Relaxed structures: Cmc21 Si2N2O(100) on I-42d CuInSe2(101)

3 cells of Si2N2O(100) on 2 of CuInSe2(101), with [011] along [11-1]; the film is strained by −2.3% and −3.7% in the plane and +1.3% along its normal. The learned potential PET-MAD placed the film on the substrate, for up to three pairs of terminations. DFT then relaxed up to 6 Å on each side of the interface, with the rest of the substrate held and the rest of the film rigid, and the same atoms of each slab alone.

The interface (20 Cu, 20 In, 60 N, 30 O, 40 Se and 60 Si atoms), relaxed in r2SCAN+rVV10:
230
Lattice="-2.893 6.4874 0 -8.6791 -6.4874 0 0 0 61.44" pbc="T T F"
Se -7.071 -4.429 6.822
Se -4.178 2.059 6.822
Cu -8.678 -5.808 7.595
Cu -5.785 0.68 7.595
Cu -8.384 -3.112 8.19
Cu -5.491 3.376 8.19
Se -7.375 -0.758 8.369
Se -1.589 -0.758 8.369
In -8.797 1.386 9.013
In -3.01 1.387 9.013
Se -10.034 -3.203 9.828
Se -7.141 3.284 9.828
In -5.808 -1.179 10.417
In -2.915 5.309 10.417
Se -10.117 0.802 11.219
Se -4.331 0.802 11.219
Cu -8.679 -3.834 11.711
Cu -5.786 2.654 11.711
Se -7.407 -1.889 12.359
Se -4.514 4.598 12.359
Cu -8.679 0.055 13.006
Cu -2.893 0.055 13.006
Se -7.233 1.921 13.497
Se -1.446 1.921 13.497
In -5.786 -2.544 14.301
In -2.893 3.944 14.301
Se -9.951 -0.599 14.948
Se -4.165 -0.599 14.948
In -8.679 -5.142 15.596
In -5.786 1.345 15.596
Se -7.233 -3.12 16.399
Se -4.34 3.367 16.399
Cu -8.679 -1.253 16.89
Cu -2.893 -1.253 16.89
Se -7.407 0.691 17.538
Se -1.621 0.691 17.538
Cu -5.786 -3.852 18.185
Cu -2.893 2.635 18.185
Se -10.126 -1.986 18.676
Se -4.34 -1.986 18.676
In -8.679 -6.451 19.48
In -5.786 0.037 19.48
Se -7.058 -4.506 20.127
Se -4.165 1.981 20.127
In -8.679 -2.562 20.774
In -5.786 3.925 20.774
Se -7.233 -0.54 21.578
Se -1.446 -0.54 21.578
Cu -8.679 1.327 22.069
Cu -2.893 1.327 22.069
Se -4.514 -3.216 22.716
Se -1.621 3.271 22.716
Cu -5.786 -1.272 23.364
Cu -2.893 5.216 23.364
Se -10.126 0.595 23.855
Se -4.34 0.595 23.855
In -8.679 -3.87 24.659
In -5.786 2.617 24.659
Se -7.058 -1.926 25.306
Se -4.165 4.561 25.306
In -8.679 0.018 25.953
In -2.893 0.018 25.953
Se -7.282 2.144 26.642
Se -1.511 2.079 26.704
Cu -3.053 3.86 27.329
Cu -5.874 -2.522 27.358
Se -10.309 -0.788 27.845
Se -4.389 -0.734 27.968
Cu -5.627 1.268 28.228
Cu -8.707 -5.41 28.292
Se -7.217 -3.685 28.95
Se -7.489 -0.102 28.98
Se -4.571 3.222 29.135
Se -1.529 1.032 30.179
In -2.802 -1.173 30.281
In -8.401 1.617 30.722
In -7.994 -1.972 30.807
In -3.447 2.457 31.332
Se -5.179 -2.252 31.509
Se -10.109 -0.35 31.501
O -6.836 1.009 32.063
O -4.702 4.862 32.121
O -8.482 -3.412 32.193
Si -2.32 -1.419 33.626
Si -7.181 0.815 33.613
Si -9.066 -3.525 33.67
Si -4.853 -2.85 33.744
Si -9.687 -0.696 33.71
Si -2.941 1.508 33.712
N -10.219 -2.286 34.034
N -7.999 -0.658 34.007
N -3.446 -0.118 33.95
N -1.251 1.506 33.992
N -8.313 2.065 34.032
N -6.09 3.663 34.077
N -5.867 0.974 34.729
N -5.601 -1.734 34.786
N -10.421 0.421 34.783
N -3.952 5.297 34.781
N -7.829 -3.341 34.864
N -3.659 2.563 34.867
Si -6.713 -4.605 35.13
Si -7.284 -1.748 35.121
Si -4.754 -0.282 35.075
Si -0.538 0.399 35.093
Si -5.355 2.548 35.126
Si -2.84 4.04 35.129
O -4.268 -0.166 36.629
O -0.782 0.853 36.64
O -6.165 -4.516 36.656
O -7.522 -1.267 36.655
O -5.633 3.008 36.656
O -2.312 4.176 36.658
Si -6.693 -4.599 38.188
Si -7.261 -1.75 38.185
Si -4.764 -0.274 38.188
Si -0.51 0.413 38.185
Si -5.332 2.575 38.185
Si -2.836 4.051 38.188
N -7.788 -3.331 38.52
N -5.585 -1.725 38.519
N -10.406 0.437 38.519
N -5.859 0.994 38.52
N -3.656 2.6 38.519
N -3.931 5.319 38.52
N -10.199 -2.25 39.256
N -7.995 -0.643 39.256
N -3.448 -0.087 39.256
N -1.244 1.519 39.256
N -8.27 2.075 39.256
N -6.066 3.682 39.256
Si -9.103 -3.517 39.589
Si -4.849 -2.83 39.589
Si -2.353 -1.355 39.589
Si -9.671 -0.668 39.589
Si -7.175 0.808 39.589
Si -2.921 1.495 39.589
O -8.622 -3.418 41.136
O -5.105 -2.397 41.135
O -1.871 -1.255 41.136
O -9.927 -0.235 41.135
O -6.693 0.907 41.136
O -3.176 1.928 41.135
Si -9.104 -3.518 42.683
Si -4.85 -2.831 42.68
Si -2.353 -1.355 42.683
Si -9.672 -0.668 42.68
Si -7.175 0.807 42.683
Si -2.921 1.494 42.68
N -10.199 -2.249 43.016
N -7.996 -0.644 43.014
N -3.449 -0.087 43.016
N -1.245 1.519 43.014
N -8.27 2.075 43.016
N -6.067 3.681 43.014
N -7.788 -3.331 43.751
N -5.584 -1.725 43.751
N -10.405 0.438 43.751
N -5.859 0.994 43.751
N -3.655 2.6 43.751
N -3.931 5.319 43.751
Si -6.692 -4.599 44.085
Si -7.26 -1.749 44.085
Si -4.764 -0.274 44.085
Si -0.51 0.414 44.085
Si -5.331 2.576 44.085
Si -2.835 4.051 44.085
O -6.211 -4.499 45.632
O -7.516 -1.316 45.63
O -4.282 -0.174 45.632
O -0.765 0.847 45.63
O -5.587 3.009 45.63
O -2.353 4.151 45.632
Si -6.693 -4.599 47.178
Si -7.261 -1.75 47.175
Si -4.764 -0.274 47.178
Si -0.51 0.413 47.175
Si -5.332 2.575 47.175
Si -2.836 4.051 47.178
N -7.788 -3.331 47.511
N -5.585 -1.725 47.509
N -10.406 0.437 47.509
N -5.859 0.994 47.511
N -3.656 2.6 47.509
N -3.931 5.319 47.511
N -10.199 -2.25 48.246
N -7.995 -0.643 48.247
N -3.448 -0.087 48.246
N -1.244 1.519 48.247
N -8.27 2.075 48.246
N -6.066 3.682 48.247
Si -9.103 -3.517 48.58
Si -4.849 -2.83 48.58
Si -2.353 -1.355 48.58
Si -9.671 -0.668 48.58
Si -7.175 0.808 48.58
Si -2.921 1.495 48.58
O -8.588 -3.386 50.118
O -5.139 -2.406 50.122
O -1.838 -1.223 50.118
O -9.961 -0.243 50.122
O -6.659 0.939 50.118
O -3.21 1.919 50.122
Si -4.8 -2.85 51.65
Si -9.621 -0.688 51.65
Si -2.871 1.474 51.65
Si -9.092 -3.567 51.654
Si -2.342 -1.405 51.654
Si -7.163 0.758 51.654
N -7.953 -0.712 51.897
N -1.203 1.451 51.897
N -6.025 3.613 51.897
N -10.169 -2.272 52.007
N -3.418 -0.11 52.007
N -8.24 2.052 52.007
Si -6.804 -4.628 52.74
N -7.79 -3.321 52.743
N -5.577 -1.777 52.736
Si -4.875 -0.303 52.74
N -10.398 0.385 52.736
N -5.862 1.004 52.743
N -3.648 2.548 52.736
Si -2.947 4.022 52.74
N -3.933 5.329 52.743
Si -7.311 -1.691 53.243
Si -0.56 0.471 53.243
Si -5.382 2.634 53.243
O -7.562 -1.179 54.65
O -0.811 0.984 54.65
O -5.633 3.146 54.65

The strained slab of Cmc21 Si2N2O(100) alone (60 N, 30 O and 60 Si atoms), relaxed in r2SCAN+rVV10:
150
Lattice="-2.893 6.4874 0 -8.6791 -6.4874 0 0 0 35.84" pbc="T T F"
O -1.598 -1.186 6.688
O -6.39 0.871 6.697
O -9.02 -2.147 6.988
Si -2.2 -1.3 8.08
Si -6.99 0.81 8.095
Si -9.12 -3.288 8.206
Si -9.474 -0.915 8.19
N -1.155 1.619 8.421
N -8.171 2.092 8.548
Si -4.699 -2.88 8.601
N -3.4 -0.044 8.59
Si -2.802 1.479 8.566
N -5.964 3.743 8.591
N -7.909 -0.527 8.691
N -10.353 0.445 8.937
N -10.145 -2.214 8.999
N -7.696 -3.321 9.184
N -5.527 -1.673 9.349
N -5.84 1.027 9.442
N -3.62 2.664 9.372
N -3.974 5.392 9.428
Si -6.657 -4.647 9.529
Si -0.393 0.444 9.537
Si -7.231 -1.729 9.643
Si -4.72 -0.202 9.685
Si -5.308 2.593 9.682
Si -2.885 4.164 9.779
O -6.277 -4.58 11.138
O -0.583 0.882 11.13
O -7.489 -1.362 11.199
O -4.192 -0.182 11.224
O -5.558 3.08 11.215
O -2.325 4.171 11.275
Si -6.689 -4.604 12.748
Si -7.257 -1.755 12.745
Si -4.76 -0.28 12.748
Si -0.506 0.408 12.745
Si -5.328 2.57 12.745
Si -2.832 4.045 12.748
N -7.784 -3.336 13.08
N -5.581 -1.73 13.079
N -10.402 0.432 13.079
N -5.856 0.989 13.08
N -3.652 2.594 13.079
N -3.927 5.314 13.08
N -10.195 -2.255 13.816
N -7.991 -0.649 13.816
N -3.444 -0.093 13.816
N -1.24 1.514 13.816
N -8.266 2.07 13.816
N -6.062 3.676 13.816
Si -9.099 -3.523 14.149
Si -4.845 -2.836 14.149
Si -2.349 -1.36 14.149
Si -9.667 -0.673 14.149
Si -7.171 0.802 14.149
Si -2.917 1.489 14.149
O -8.618 -3.423 15.697
O -5.101 -2.402 15.695
O -1.867 -1.261 15.697
O -9.922 -0.24 15.695
O -6.689 0.902 15.697
O -3.172 1.923 15.695
Si -9.1 -3.523 17.243
Si -4.846 -2.836 17.24
Si -2.349 -1.361 17.243
Si -9.668 -0.674 17.24
Si -7.171 0.802 17.243
Si -2.917 1.489 17.24
N -10.195 -2.255 17.576
N -7.992 -0.649 17.574
N -3.445 -0.092 17.576
N -1.241 1.513 17.574
N -8.266 2.07 17.576
N -6.063 3.676 17.574
N -7.784 -3.336 18.311
N -5.58 -1.73 18.311
N -10.401 0.432 18.311
N -5.855 0.989 18.311
N -3.651 2.595 18.311
N -3.927 5.314 18.311
Si -6.688 -4.604 18.645
Si -7.256 -1.754 18.645
Si -4.76 -0.279 18.645
Si -0.506 0.408 18.645
Si -5.327 2.571 18.645
Si -2.831 4.046 18.645
O -6.207 -4.505 20.192
O -7.512 -1.321 20.19
O -4.278 -0.179 20.192
O -0.761 0.841 20.19
O -5.583 3.004 20.19
O -2.349 4.145 20.192
Si -6.689 -4.604 21.738
Si -7.257 -1.755 21.735
Si -4.76 -0.28 21.738
Si -0.506 0.408 21.735
Si -5.328 2.57 21.735
Si -2.832 4.045 21.738
N -7.784 -3.336 22.071
N -5.581 -1.73 22.069
N -10.402 0.432 22.069
N -5.856 0.989 22.071
N -3.652 2.594 22.069
N -3.927 5.314 22.071
N -10.195 -2.255 22.806
N -7.991 -0.649 22.807
N -3.444 -0.093 22.806
N -1.24 1.514 22.807
N -8.266 2.07 22.806
N -6.062 3.676 22.807
Si -9.099 -3.523 23.14
Si -4.845 -2.836 23.14
Si -2.349 -1.36 23.14
Si -9.667 -0.673 23.14
Si -7.171 0.802 23.14
Si -2.917 1.489 23.14
O -8.584 -3.391 24.678
O -5.135 -2.411 24.682
O -1.834 -1.229 24.678
O -9.957 -0.249 24.682
O -6.655 0.934 24.678
O -3.206 1.914 24.682
Si -9.088 -3.573 26.214
Si -4.795 -2.856 26.21
Si -2.338 -1.41 26.214
Si -9.617 -0.693 26.21
Si -7.16 0.752 26.214
Si -2.867 1.469 26.21
N -7.949 -0.717 26.457
N -1.199 1.445 26.457
N -6.021 3.608 26.457
N -10.165 -2.278 26.567
N -3.414 -0.115 26.567
N -8.236 2.047 26.567
Si -6.8 -4.633 27.3
N -7.786 -3.326 27.303
N -5.572 -1.783 27.296
Si -4.871 -0.308 27.3
N -10.394 0.38 27.296
N -5.858 0.998 27.303
N -3.644 2.542 27.296
Si -2.943 4.017 27.3
N -3.929 5.324 27.303
Si -7.307 -1.696 27.803
Si -0.557 0.466 27.803
Si -5.378 2.628 27.803
O -7.558 -1.184 29.21
O -0.808 0.978 29.21
O -5.629 3.14 29.21

The interface (20 Cu, 20 In, 60 N, 30 O, 40 Se and 60 Si atoms), relaxed in r2SCAN+rVV10:
230
Lattice="-2.893 6.4874 0 -8.6791 -6.4874 0 0 0 61.44" pbc="T T F"
Se -7.294 -0.687 6.815
Se -1.508 -0.687 6.815
Se -9.864 -3.128 7.984
Se -6.971 3.359 7.984
In -8.242 1.174 8.191
In -2.456 1.174 8.191
In -5.763 -1.331 8.758
In -2.87 5.156 8.758
Se -10.252 0.78 9.719
Se -4.465 0.78 9.719
Cu -8.823 -3.772 10.04
Cu -5.93 2.715 10.04
Se -7.387 -1.92 10.753
Se -4.494 4.567 10.753
Cu -8.661 0.029 11.382
Cu -2.875 0.029 11.382
Se -7.245 1.921 11.91
Se -1.458 1.921 11.91
In -5.786 -2.544 12.704
In -2.893 3.944 12.704
Se -9.951 -0.599 13.352
Se -4.165 -0.599 13.352
In -8.679 -5.142 13.999
In -5.786 1.345 13.999
Se -7.233 -3.12 14.803
Se -4.34 3.367 14.803
Cu -8.679 -1.253 15.294
Cu -2.893 -1.253 15.294
Se -7.407 0.691 15.941
Se -1.621 0.691 15.941
Cu -5.786 -3.852 16.588
Cu -2.893 2.635 16.588
Se -10.126 -1.986 17.079
Se -4.34 -1.986 17.079
In -8.679 -6.451 17.883
In -5.786 0.037 17.883
Se -7.058 -4.506 18.531
Se -4.165 1.981 18.531
In -8.679 -2.562 19.178
In -5.786 3.925 19.178
Se -7.233 -0.54 19.982
Se -1.446 -0.54 19.982
Cu -8.679 1.327 20.473
Cu -2.893 1.327 20.473
Se -4.514 -3.216 21.12
Se -1.621 3.271 21.12
Cu -5.786 -1.272 21.767
Cu -2.893 5.216 21.767
Se -10.126 0.595 22.258
Se -4.34 0.595 22.258
In -8.679 -3.87 23.062
In -5.786 2.617 23.062
Se -7.058 -1.926 23.709
Se -4.165 4.561 23.709
In -8.679 0.018 24.357
In -2.893 0.018 24.357
Se -7.233 2.041 25.161
Se -1.446 2.041 25.161
Cu -5.786 -2.58 25.652
Cu -2.893 3.907 25.652
Se -10.3 -0.636 26.299
Se -4.514 -0.636 26.299
Cu -5.54 1.507 26.837
Cu -8.711 -5.228 26.98
Se -7.324 -3.316 27.391
Se -4.057 3.148 27.669
In -2.633 -1.274 28.024
In -8.725 -1.283 28.254
Se -7.048 0.668 28.6
Se -1.032 0.528 29.103
In -5.566 -3.783 29.255
Se -4.388 -1.643 29.914
Se -10.162 -1.629 30.521
Cu -6.141 -0.115 30.64
In -2.145 2.335 30.554
Cu -5.774 3.397 30.93
Cu -8.009 -1.787 31.349
Se -4.503 1.505 31.361
Cu -3.45 5.73 31.444
Se -6.789 -3.776 31.556
O -2.19 -1.633 32.073
O -7.53 -0.004 32.072
O -1.093 1.892 32.293
Si -6.525 -2.76 33.626
Si -7.084 0.119 33.602
Si -9.082 -4.228 33.681
Si -4.586 1.671 33.672
Si -5.064 4.557 33.667
Si -2.673 5.979 33.731
N -5.977 -1.168 33.949
N -7.898 -5.441 34.041
N -8.208 -2.762 33.993
N -6.255 1.574 34
N -4.031 3.223 34.041
N -1.376 -0.563 34.261
N -3.566 -2.207 34.636
N -10.556 -1.659 34.701
N -3.84 0.514 34.681
N -5.764 -3.807 34.752
N -8.359 -0.045 34.757
N -1.607 2.153 34.928
Si -4.668 -0.95 35.032
Si -8.887 -1.63 35.078
Si -9.463 1.219 35.096
Si -6.973 2.709 35.059
Si -2.732 3.412 35.127
Si -2.19 0.585 35.163
O -8.684 -2.035 36.641
O -5.129 -1.014 36.601
O -9.99 1.142 36.634
O -6.738 2.329 36.628
O -2.012 0.078 36.681
O -3.291 3.377 36.651
Si -8.95 -1.573 38.181
Si -4.696 -0.886 38.184
Si -2.2 0.589 38.181
Si -9.518 1.276 38.184
Si -7.021 2.752 38.181
Si -2.768 3.439 38.184
N -5.804 -3.76 38.515
N -3.601 -2.155 38.517
N -10.626 -1.598 38.515
N -8.423 0.008 38.517
N -3.876 0.565 38.515
N -1.672 2.17 38.517
N -7.941 -5.398 39.253
N -8.216 -2.679 39.253
N -6.012 -1.073 39.253
N -1.466 -0.517 39.253
N -6.288 1.645 39.253
N -4.083 3.252 39.253
Si -9.036 -4.13 39.586
Si -6.54 -2.655 39.586
Si -7.108 0.195 39.586
Si -4.611 1.67 39.586
Si -5.179 4.519 39.586
Si -2.683 5.995 39.586
O -9.518 -4.23 41.133
O -6.284 -3.088 41.132
O -2.768 -2.067 41.133
O -11.106 -0.926 41.132
O -7.589 0.095 41.133
O -4.356 1.237 41.132
Si -9.036 -4.13 42.68
Si -6.539 -2.655 42.677
Si -7.107 0.195 42.68
Si -4.611 1.67 42.677
Si -5.178 4.52 42.68
Si -2.682 5.995 42.677
N -7.941 -5.398 43.013
N -8.215 -2.679 43.011
N -6.012 -1.073 43.013
N -1.465 -0.516 43.011
N -6.287 1.646 43.011
N -4.083 3.251 43.013
N -5.806 -3.761 43.748
N -3.601 -2.154 43.748
N -10.627 -1.598 43.748
N -8.423 0.008 43.748
N -3.877 0.564 43.748
N -1.673 2.171 43.748
Si -8.951 -1.574 44.081
Si -4.697 -0.887 44.081
Si -2.2 0.589 44.081
Si -9.518 1.276 44.081
Si -7.022 2.751 44.081
Si -2.768 3.438 44.081
O -7.107 -5.311 45.629
O -8.695 -2.007 45.627
O -5.178 -0.986 45.629
O -1.945 0.155 45.627
O -6.767 2.318 45.627
O -3.25 3.339 45.629
Si -8.95 -1.573 47.172
Si -4.696 -0.886 47.175
Si -2.2 0.589 47.172
Si -9.518 1.276 47.175
Si -7.021 2.752 47.172
Si -2.768 3.439 47.175
N -5.804 -3.76 47.506
N -3.601 -2.155 47.508
N -10.626 -1.598 47.506
N -8.423 0.008 47.508
N -3.876 0.565 47.506
N -1.672 2.17 47.508
N -7.941 -5.398 48.243
N -8.216 -2.679 48.243
N -6.012 -1.073 48.243
N -1.466 -0.517 48.243
N -6.288 1.645 48.243
N -4.083 3.252 48.243
Si -9.036 -4.13 48.577
Si -6.54 -2.655 48.577
Si -7.108 0.195 48.577
Si -4.611 1.67 48.577
Si -5.179 4.519 48.577
Si -2.683 5.995 48.577
O -9.552 -4.262 50.115
O -6.25 -3.08 50.119
O -11.072 -0.917 50.119
O -7.623 0.063 50.115
O -4.322 1.245 50.119
O -5.694 4.388 50.115
Si -6.59 -2.635 51.647
Si -4.661 1.69 51.647
Si -2.732 6.015 51.647
Si -9.047 -4.08 51.651
Si -7.119 0.245 51.651
Si -5.19 4.569 51.651
N -8.258 -2.611 51.894
N -1.507 -0.449 51.894
N -6.329 1.714 51.894
N -7.971 -5.375 52.004
N -6.042 -1.05 52.004
N -4.114 3.275 52.004
N -5.813 -3.708 52.733
N -3.599 -2.164 52.74
N -10.634 -1.546 52.733
Si -4.585 -0.858 52.737
N -8.421 -0.002 52.74
N -3.884 0.617 52.733
Si -9.407 1.305 52.737
N -1.67 2.161 52.74
Si -2.656 3.467 52.737
Si -8.9 -1.632 53.239
Si -2.15 0.531 53.239
Si -6.971 2.693 53.239
O -8.649 -2.144 54.647
O -1.899 0.019 54.647
O -6.72 2.181 54.647
